Relaxed surfaces of Na2Si2O5 (Pbcm)

Miller indices refer to the conventional cell with roughly a = 6.7 Å, b = 5.0 Å, c = 15.2 Å. A slab's termination, or an adsorbate's site, needn't be the most stable one. Unless it was free, the lattice is the bulk crystal's, which may come from another functional.

A (001) slab (8 Na, 20 O and 8 Si atoms), relaxed in r2SCAN:
36
Lattice="4.9874 0 0 0 6.6829 0 0 0 27.9582" pbc="T T F"
Na 2.411 2.382 7.472
Na 4.904 4.3 7.472
O 0.116 2.106 7.614
O 2.61 4.577 7.614
O 3.239 0.414 8.383
O 0.745 6.268 8.383
Si 4.796 0.925 8.611
Si 2.302 5.758 8.611
O 4.958 1.378 10.168
O 2.464 5.305 10.168
Si 4.792 0.93 11.723
Si 2.298 5.753 11.723
O 3.253 0.389 11.953
O 0.759 6.294 11.953
O 0.081 2.117 12.729
O 2.575 4.566 12.729
Na 2.416 2.303 12.926
Na 4.91 4.38 12.926
Na 0.078 2.303 15.032
Na 2.572 4.38 15.032
O 2.412 2.117 15.23
O 4.906 4.566 15.23
O 4.228 0.389 16.005
O 1.735 6.294 16.005
Si 2.69 0.93 16.235
Si 0.196 5.753 16.235
O 2.523 1.378 17.79
O 0.03 5.305 17.79
Si 2.685 0.925 19.348
Si 0.192 5.758 19.348
O 4.242 0.414 19.576
O 1.749 6.268 19.576
O 2.377 2.106 20.344
O 4.871 4.577 20.344
Na 0.083 2.382 20.486
Na 2.577 4.3 20.486

A (100) slab (16 Na, 40 O and 16 Si atoms), relaxed in r2SCAN:
72
Lattice="4.9874 0 0 0 15.254 0 0 0 26.1043" pbc="T T F"
Na 4.917 0.96 7.45
Na 4.917 6.667 7.45
Na 2.564 8.587 7.45
Na 2.564 14.294 7.45
O 2.599 1.245 7.612
O 2.599 6.382 7.612
O 4.882 8.872 7.612
O 4.882 14.009 7.612
O 2.441 3.814 8.277
O 0.053 11.441 8.277
Si 2.303 2.269 8.774
Si 2.303 5.358 8.774
Si 0.191 9.896 8.774
Si 0.191 12.985 8.774
O 0.757 2.04 9.316
O 0.757 5.587 9.316
O 1.737 9.667 9.316
O 1.737 13.214 9.316
O 3.251 2.093 10.11
O 3.251 5.534 10.11
O 4.231 9.72 10.11
O 4.231 13.161 10.11
Si 4.799 2.27 10.645
Si 4.799 5.357 10.645
Si 2.682 9.897 10.645
Si 2.682 12.984 10.645
O 0.018 3.814 11.126
O 2.476 11.441 11.126
O 0.074 1.242 11.817
O 0.074 6.385 11.817
O 2.42 8.869 11.817
O 2.42 14.012 11.817
Na 2.42 1.061 12.012
Na 2.42 6.566 12.012
Na 0.074 8.688 12.012
Na 0.074 14.193 12.012
Na 4.914 1.061 14.092
Na 4.914 6.566 14.092
Na 2.568 8.688 14.092
Na 2.568 14.193 14.092
O 2.568 1.242 14.288
O 2.568 6.385 14.288
O 4.913 8.869 14.288
O 4.913 14.012 14.288
O 2.511 3.814 14.978
O 4.97 11.441 14.978
Si 2.305 2.27 15.459
Si 2.305 5.357 15.459
Si 0.188 9.897 15.459
Si 0.188 12.984 15.459
O 0.757 2.093 15.995
O 0.757 5.534 15.995
O 1.737 9.72 15.995
O 1.737 13.161 15.995
O 3.251 2.04 16.788
O 3.251 5.587 16.788
O 4.23 9.667 16.788
O 4.23 13.214 16.788
Si 4.796 2.269 17.331
Si 4.796 5.358 17.331
Si 2.685 9.896 17.331
Si 2.685 12.985 17.331
O 4.935 3.814 17.827
O 2.547 11.441 17.827
O 0.105 1.245 18.492
O 0.105 6.382 18.492
O 2.389 8.872 18.492
O 2.389 14.009 18.492
Na 2.424 0.96 18.655
Na 2.424 6.667 18.655
Na 0.07 8.587 18.655
Na 0.07 14.294 18.655

A (111) slab (24 Na, 60 O and 24 Si atoms), relaxed in r2SCAN:
108
Lattice="8.3388 0 0 2.983 15.769 0 0 0 25.8704" pbc="T T F"
Na 10.672 15.368 7.257
O 4.293 14.302 7.491
Na 8.396 7.325 7.715
O 2.101 6.49 7.784
O 2.139 10.371 8.027
Na 6.345 14.895 8.124
O 6.886 1.386 8.17
Na 4.492 6.931 8.267
O 8 9.334 8.408
Si 3.631 10.462 8.549
O 2.622 4.07 8.721
O 4.229 11.897 8.721
O 3.267 1.374 8.801
Si 3.877 13.565 8.825
Si 2.295 2.559 8.901
O 4.42 9.184 8.904
O 10.552 13.63 8.919
Si 9.086 10.293 8.97
O 7.175 3.888 9.137
Si 2.175 5.675 9.123
O 8.611 11.827 9.166
Si 7.492 2.305 9.265
O 6.624 6.479 9.288
O 0.834 2.188 9.384
O 8.046 14.351 9.551
Si 9.171 13.258 9.714
Na 5.141 0.757 9.909
Si 7.447 5.287 9.929
O 9.074 5.514 9.945
Na 6.461 8.7 9.885
O 3.246 6.189 10.185
O 4.583 14.086 10.154
O 9.738 9.797 10.424
Na 1.771 0.454 10.791
O 7.007 1.803 10.753
Na 3.296 8.377 10.803
O 9.656 13.015 11.281
Na 6.551 14.058 11.277
O 7.032 5.065 11.52
Na 5 6.119 11.515
O 7.602 9.238 11.939
O 3.724 0.505 11.975
Si 9.229 9.5 11.969
Na 3.336 13.865 12.034
Na 1.801 5.95 12.058
O 5.146 8.316 12.137
Si 7.497 1.541 12.295
O 0.245 0.408 12.47
O 1.691 8.254 12.525
O 9.493 10.852 12.838
Si 9.194 12.458 12.759
O 7.562 12.643 12.775
O 7.997 2.985 12.869
Si 6.225 9.222 12.853
O 4.201 2.891 13.032
Si 7.47 4.52 13.017
O 5.697 10.757 13.001
O 6.133 1.099 13.095
Si 4.5 1.285 13.111
O 3.665 5.489 13.345
O 5.111 13.335 13.4
Si 6.197 12.201 13.575
O 8.549 5.427 13.734
Na 3.555 7.793 13.812
Na 5.003 15.647 13.836
Si 4.465 4.243 13.902
O 6.093 4.504 13.932
O 9.971 13.237 13.895
Na 8.694 7.623 14.355
O 6.663 8.678 14.35
O 4.038 0.727 14.589
Na 10.127 15.454 14.593
Na 2.059 5.366 15.067
O 6.687 11.94 15.117
Na 3.584 13.289 15.079
O 3.956 3.945 15.447
O 2.11 7.554 15.686
O 3.756 15.426 15.716
O 4.621 8.229 15.926
Si 6.248 8.456 15.941
Na 7.233 5.042 15.985
Na 8.554 12.986 15.961
Si 4.523 0.485 16.156
O 8.631 15.16 16.32
O 4.522 11.555 16.486
O 7.071 7.264 16.582
Si 6.202 11.437 16.605
O 5.083 1.916 16.705
Si 3.181 8.067 16.748
O 6.52 9.855 16.734
Si 4.609 3.45 16.901
O 3.143 0.113 16.952
Si 1.479 0.178 17.046
O 0.936 4.559 16.966
Si 3.061 11.184 16.969
O 1.127 1.846 17.149
O 2.734 9.673 17.15
O 10.428 12.368 17.069
Si 1.725 3.28 17.321
O 5.695 4.408 17.463
Na 9.203 6.811 17.604
O 6.809 12.357 17.7
Na 10.333 14.617 17.746
O 3.217 3.372 17.843
O 3.255 7.253 18.087
Na 5.298 6.418 18.155
O 4.046 15.209 18.379
Na 6.005 14.144 18.613

A (110) slab (24 Na, 60 O and 24 Si atoms), relaxed in r2SCAN:
108
Lattice="8.3388 0 0 0 15.254 0 0 0 26.0576" pbc="T T F"
O 1.745 9.858 7.289
O 1.745 13.023 7.289
Na 8.247 0.974 8.025
Na 8.247 6.653 8.025
O 7.644 8.785 8.038
O 7.644 14.096 8.038
Si 0.342 9.916 8.156
O 8.117 11.441 8.216
Si 0.342 12.965 8.156
O 1.926 1.829 8.263
O 1.926 5.798 8.263
Na 4.114 1.155 8.512
Na 4.114 6.472 8.512
Si 2.833 9.926 8.504
Si 2.833 12.955 8.504
O 3.898 8.829 8.749
O 3.356 11.441 8.742
O 3.898 14.052 8.749
Na 6.08 8.58 9.591
O 1.378 9.787 9.63
O 1.378 13.094 9.63
Na 6.08 14.301 9.591
O 6.232 1.339 9.768
Si 1.91 2.228 9.793
Si 1.91 5.399 9.793
O 6.232 6.288 9.768
O 1.982 3.814 10.143
O 7.123 3.814 10.214
O 0.431 1.745 10.488
O 0.431 5.882 10.488
Si 7.224 2.243 10.616
Si 7.224 5.384 10.616
O 3.023 1.454 10.658
O 3.023 6.173 10.658
Na 3.323 8.323 10.802
Na 3.323 14.558 10.802
O 7.614 9.707 11.265
Si 0.891 9.903 11.293
Si 0.891 12.978 11.293
O 7.614 13.175 11.265
O 1.237 11.441 11.676
Na 4.849 1.223 11.822
Na 4.849 6.404 11.822
O 5.201 8.842 11.884
O 5.201 14.039 11.884
O 5.79 11.441 12.079
O 6.838 2.136 12.242
O 6.838 5.491 12.242
O 1.68 8.869 12.175
O 1.68 14.012 12.175
Si 6.303 9.904 12.28
Si 6.303 12.977 12.28
Na 1.658 1.17 12.431
Na 1.658 6.457 12.431
Na 3.698 8.797 13.627
Na 3.698 14.084 13.627
Si 7.392 2.277 13.777
Si 7.392 5.35 13.777
O 6.856 9.763 13.816
O 6.856 13.118 13.816
O 3.676 1.242 13.883
O 3.676 6.385 13.883
O 7.905 3.814 13.979
O 0.155 1.215 14.174
O 0.155 6.412 14.174
Na 0.507 8.85 14.235
Na 0.507 14.031 14.235
O 4.118 3.814 14.382
O 6.08 2.079 14.793
Si 4.465 2.276 14.765
Si 4.465 5.351 14.765
O 6.08 5.548 14.793
Na 2.033 0.696 15.256
Na 2.033 6.931 15.256
O 2.333 9.081 15.399
Si 6.47 9.87 15.442
Si 6.47 13.011 15.442
O 2.333 13.8 15.399
O 4.925 9.372 15.569
O 4.925 13.509 15.569
O 6.572 11.441 15.844
O 3.374 11.441 15.914
O 7.462 8.966 16.29
Si 3.446 9.855 16.265
Si 3.446 13.026 16.265
O 7.462 13.915 16.29
O 3.978 2.16 16.428
O 3.978 5.467 16.428
Na 7.614 0.953 16.467
Na 7.614 6.674 16.467
O 1.458 1.202 17.308
O 1.999 3.814 17.315
O 1.458 6.425 17.308
Na 1.242 8.782 17.546
Na 1.242 14.099 17.546
Si 2.523 2.299 17.554
Si 2.523 5.328 17.554
O 5.578 3.814 17.842
O 3.429 9.456 17.795
O 3.429 13.425 17.795
Si 5.014 2.289 17.902
Si 5.014 5.338 17.902
O 6.05 1.158 18.019
O 6.05 6.469 18.019
Na 5.447 8.601 18.033
Na 5.447 14.28 18.033
O 3.61 2.231 18.769
O 3.61 5.396 18.769

A (011) slab (24 Na, 60 O and 24 Si atoms), relaxed in r2SCAN:
108
Lattice="6.6829 0 0 0 16.0486 0 0 0 28.9921" pbc="T T F"
O 6.594 14.723 6.045
Si 6.269 14.069 7.374
Na 5.829 1.288 7.672
O 2.005 5.673 7.714
O 6.226 12.519 7.768
O 2.389 8.389 8.208
Si 1.618 7.034 8.29
Na 4.642 8.42 8.295
O 0.417 2.916 8.545
Na 2.516 3.604 8.519
O 5.913 15.011 8.63
Na 2.463 10.498 8.91
O 4.741 10.576 8.992
O 4.507 2.648 9.083
Si 5.741 11.769 9.2
O 0.386 7.214 9.35
Si 5.885 3.373 9.452
O 5.643 5.028 9.57
O 0.48 11.306 9.888
O 5.092 12.988 10.076
Si 5.533 14.566 10.218
Si 5.878 6.444 10.267
O 4.621 7.416 10.372
Na 2.21 15.915 10.645
O 4.434 15.499 10.81
Na 2.364 7.793 10.875
O 0.328 14.58 10.94
O 6.212 2.983 11.066
Na 4.519 9.643 11.187
Na 4.252 1.802 11.283
O 2.229 9.99 11.355
Si 1.026 11.018 11.436
O 2.019 1.849 11.494
O 6.504 6.327 11.79
Si 0.885 2.835 11.948
O 1.442 12.447 12.075
O 1.507 4.343 12.194
O 6.418 10.438 12.27
Si 0.864 13.945 12.386
Si 1.02 5.77 12.772
O 2.208 6.815 12.92
Na 4.523 6.881 13.032
O 1.979 14.872 12.997
Na 4.27 15.108 13.037
O 6.17 13.784 13.257
O 0.347 2.308 13.429
Na 2.37 9.052 13.632
O 4.646 9.086 13.646
Na 2.225 1.011 13.728
O 4.513 1.257 13.721
Si 5.775 10.188 13.775
Si 5.665 2.165 14.308
O 0.346 5.559 14.265
O 5.172 11.584 14.339
O 5.172 3.689 14.654
O 0.346 9.715 14.727
Si 5.665 13.109 14.684
Si 5.775 5.086 15.217
O 4.646 6.188 15.347
O 4.513 14.016 15.271
Na 2.225 14.263 15.264
Na 2.37 6.222 15.36
O 0.347 12.966 15.563
O 6.17 1.49 15.735
Na 4.27 0.165 15.955
O 1.979 0.402 15.995
Na 4.523 8.393 15.96
O 2.208 8.459 16.072
Si 1.02 9.504 16.22
Si 0.864 1.329 16.606
O 6.418 4.836 16.722
O 1.507 10.931 16.798
O 1.442 2.827 16.917
Si 0.885 12.439 17.044
O 6.504 8.947 17.202
O 2.019 13.425 17.498
Si 1.026 4.256 17.556
O 2.229 5.283 17.637
Na 4.252 13.472 17.709
Na 4.519 5.631 17.805
O 6.212 12.291 17.926
O 0.328 0.693 18.052
Na 2.364 7.481 18.117
O 4.434 15.823 18.182
Na 2.21 15.407 18.347
O 4.621 7.857 18.62
Si 5.878 8.829 18.725
Si 5.533 0.708 18.774
O 5.092 2.286 18.916
O 0.48 3.968 19.104
O 5.643 10.246 19.422
Si 5.885 11.9 19.54
O 0.386 8.06 19.642
Si 5.741 3.504 19.792
O 4.507 12.625 19.909
O 4.741 4.698 20
Na 2.463 4.775 20.082
O 5.913 0.263 20.362
O 0.417 12.358 20.447
Na 2.516 11.67 20.473
Na 4.642 6.854 20.697
Si 1.618 8.24 20.702
O 2.389 6.884 20.784
O 6.226 2.755 21.224
O 2.005 9.6 21.278
Na 5.829 13.986 21.32
Si 6.269 1.204 21.618
O 6.594 0.551 22.947

A (012) slab (24 Na, 60 O and 24 Si atoms), relaxed in r2SCAN with the first 62 atoms held:
108
Lattice="6.6829 0 0 0 18.2259 0 0 0 30.2835" pbc="T T F"
Na 2.301 3.573 11.611
Si 5.746 17.799 11.649
O 2.108 12.841 11.711
Si 0.937 8.472 11.977
Si 0.937 13.848 12.046
O 2.108 9.479 12.311
O 4.575 0.283 12.438
Na 2.301 0.521 12.411
Si 5.746 4.521 12.373
Na 4.382 9.55 12.54
O 0.387 17.45 12.561
O 6.296 13.153 12.731
O 1.426 15.048 13.033
O 5.257 5.907 13.076
O 0.387 7.803 13.379
O 6.296 3.505 13.548
Na 2.301 11.405 13.569
Na 4.382 2.208 13.698
O 2.108 2.446 13.671
Si 0.937 16.434 13.736
O 4.575 11.476 13.798
Si 5.746 7.107 14.064
Si 5.746 12.483 14.133
O 4.575 8.114 14.398
Si 0.937 3.157 14.46
O 2.108 17.144 14.525
Na 4.382 17.382 14.499
Na 2.301 8.186 14.627
O 6.296 16.085 14.648
O 0.387 11.788 14.818
O 5.257 13.684 15.12
O 1.426 4.542 15.163
O 6.296 6.438 15.466
O 0.387 2.141 15.635
Na 4.382 10.04 15.657
Na 2.301 0.843 15.785
O 4.575 1.082 15.758
Si 5.746 15.069 15.824
O 2.108 10.112 15.885
Si 0.937 5.742 16.151
Si 0.937 11.119 16.22
Si 5.746 1.792 16.547
O 2.108 6.75 16.485
O 4.575 15.779 16.612
Na 2.301 16.018 16.586
Na 4.382 6.821 16.714
O 0.387 14.721 16.736
O 6.296 10.423 16.905
O 1.426 12.319 17.207
O 5.257 3.177 17.251
O 0.387 5.073 17.553
O 6.296 0.776 17.722
Na 2.301 8.676 17.744
O 2.108 17.943 17.845
Si 0.937 13.705 17.911
Na 4.382 17.705 17.872
O 4.575 8.747 17.973
Si 5.746 4.378 18.238
Si 5.746 9.754 18.307
Si 0.937 0.427 18.634
O 4.575 5.385 18.572
Na 4.382 14.653 18.673
O 6.264 9.15 8.616
O 0.988 11.36 9.112
Si 6.287 10.67 9.222
Na 2.276 13.181 9.423
O 1.967 5.086 9.526
O 6.274 6.622 9.623
Na 2.803 9.875 9.698
Si 5.639 8.14 9.766
O 4.908 11.154 9.765
O 4.383 14.129 9.773
O 4.092 8.076 9.891
Na 3.937 5.848 9.986
Na 5.394 2.231 10.178
Si 0.929 5.929 10.327
O 6.299 0.324 10.374
Si 5.452 14.98 10.461
O 0.293 14.493 10.63
O 6.298 8.937 11.126
O 1.557 7.193 11.152
O 5.104 16.284 11.244
O 0.358 4.84 11.457
Na 4.299 12.452 11.472
O 4.566 3.834 11.561
O 2.117 14.391 18.722
Na 2.384 5.774 18.811
O 6.325 13.386 18.827
O 1.579 1.942 19.039
O 5.126 11.033 19.131
O 0.385 9.289 19.158
O 6.39 3.733 19.653
Si 1.231 3.246 19.822
O 0.384 17.902 19.909
Si 5.754 12.297 19.957
Na 1.289 15.995 20.105
Na 2.746 12.378 20.297
O 2.591 10.15 20.393
O 2.3 4.097 20.511
O 1.775 7.072 20.518
Si 1.043 10.086 20.518
Na 3.88 8.351 20.585
O 0.409 11.604 20.661
O 4.715 13.139 20.758
Na 4.407 5.045 20.861
Si 0.396 7.556 21.062
O 5.695 6.866 21.172
O 0.419 9.076 21.668

A (011) slab (24 Na, 60 O and 24 Si atoms), relaxed in r2SCAN with the first 44 atoms held:
108
Lattice="6.6829 0 0 0 16.0486 0 0 0 28.8804" pbc="T T F"
Na 2.301 14.292 11.668
Na 2.301 6.22 11.814
O 4.575 14.069 11.756
O 6.296 1.42 11.989
O 0.387 13.079 12.15
Na 4.382 8.279 12.326
O 2.108 0.43 12.384
Na 4.382 0.207 12.472
O 2.108 8.407 12.528
Si 0.937 9.466 12.589
Si 0.937 1.321 12.961
O 6.296 4.751 13.078
O 1.426 10.882 13.23
O 1.426 2.842 13.28
O 6.296 8.973 13.432
Si 0.937 12.403 13.549
Si 0.937 4.257 13.921
O 2.108 5.317 13.982
Na 4.382 13.517 14.039
O 2.108 13.294 14.126
Na 4.382 5.445 14.184
O 0.387 0.645 14.36
O 6.296 12.304 14.521
Na 2.301 7.504 14.696
Na 2.301 15.48 14.842
O 4.575 15.704 14.754
O 4.575 7.632 14.899
Si 5.746 8.691 14.959
Si 5.746 0.546 15.331
O 0.387 3.976 15.449
O 5.257 10.107 15.601
O 5.257 2.067 15.65
O 0.387 8.198 15.802
Si 5.746 11.628 15.92
Si 5.746 3.482 16.291
O 4.575 4.542 16.352
Na 2.301 12.742 16.409
O 4.575 12.519 16.496
Na 2.301 4.67 16.555
O 6.296 15.919 16.73
O 0.387 11.529 16.891
Na 4.382 6.729 17.066
O 2.108 14.929 17.125
Na 4.382 14.705 17.212
O 0.865 13.011 7.698
Na 4.808 1.147 7.787
Na 5.579 8.742 7.841
O 6.246 15.433 7.952
O 2.587 2.288 8.152
O 2.241 10.65 8.189
Si 0.992 11.536 8.244
O 1.094 4.61 8.342
O 6.239 6.778 8.407
Si 1.385 3.104 8.647
Si 0.529 14.408 8.667
O 6.32 10.819 8.773
Si 0.761 6.091 9.157
Na 4.297 14.805 9.275
O 2.129 6.848 9.411
O 1.921 14.813 9.351
Na 4.312 6.737 9.505
O 0.337 2.322 9.579
Na 2.386 9.062 9.838
O 6.25 13.587 9.772
O 4.61 1.127 10.044
O 4.692 9.131 10.03
Na 2.33 0.837 10.067
Si 5.737 10.285 10.272
Si 5.703 2.1 10.618
O 0.317 5.486 10.668
O 5.183 3.596 10.958
O 0.412 9.784 11.05
O 5.169 11.582 11.062
Si 5.72 13.124 11.221
Si 5.72 5.026 11.565
O 4.541 6.07 11.678
O 2.142 6.878 17.203
Si 0.963 7.923 17.315
Si 0.963 15.873 17.66
O 1.514 1.367 17.819
O 6.271 3.165 17.83
O 1.5 9.353 17.922
O 6.366 7.463 18.213
Si 0.98 10.849 18.263
Si 0.946 2.664 18.609
O 2.073 11.822 18.837
Na 4.353 12.112 18.813
O 1.991 3.818 18.85
Na 4.296 3.886 19.042
O 0.432 15.411 19.108
O 6.346 10.627 19.301
Na 2.37 6.211 19.376
O 4.554 6.101 19.469
O 4.762 14.184 19.529
Na 2.386 14.192 19.606
Si 5.922 6.858 19.724
O 0.363 2.13 20.107
Si 5.298 9.845 20.234
Si 6.154 14.589 20.214
O 0.443 6.171 20.473
O 5.589 8.339 20.538
Si 5.691 1.413 20.637
O 4.442 2.298 20.692
O 4.096 10.661 20.728
O 0.437 13.565 20.928
Na 1.104 4.207 21.04
Na 1.875 11.801 21.093
O 5.817 15.987 21.182
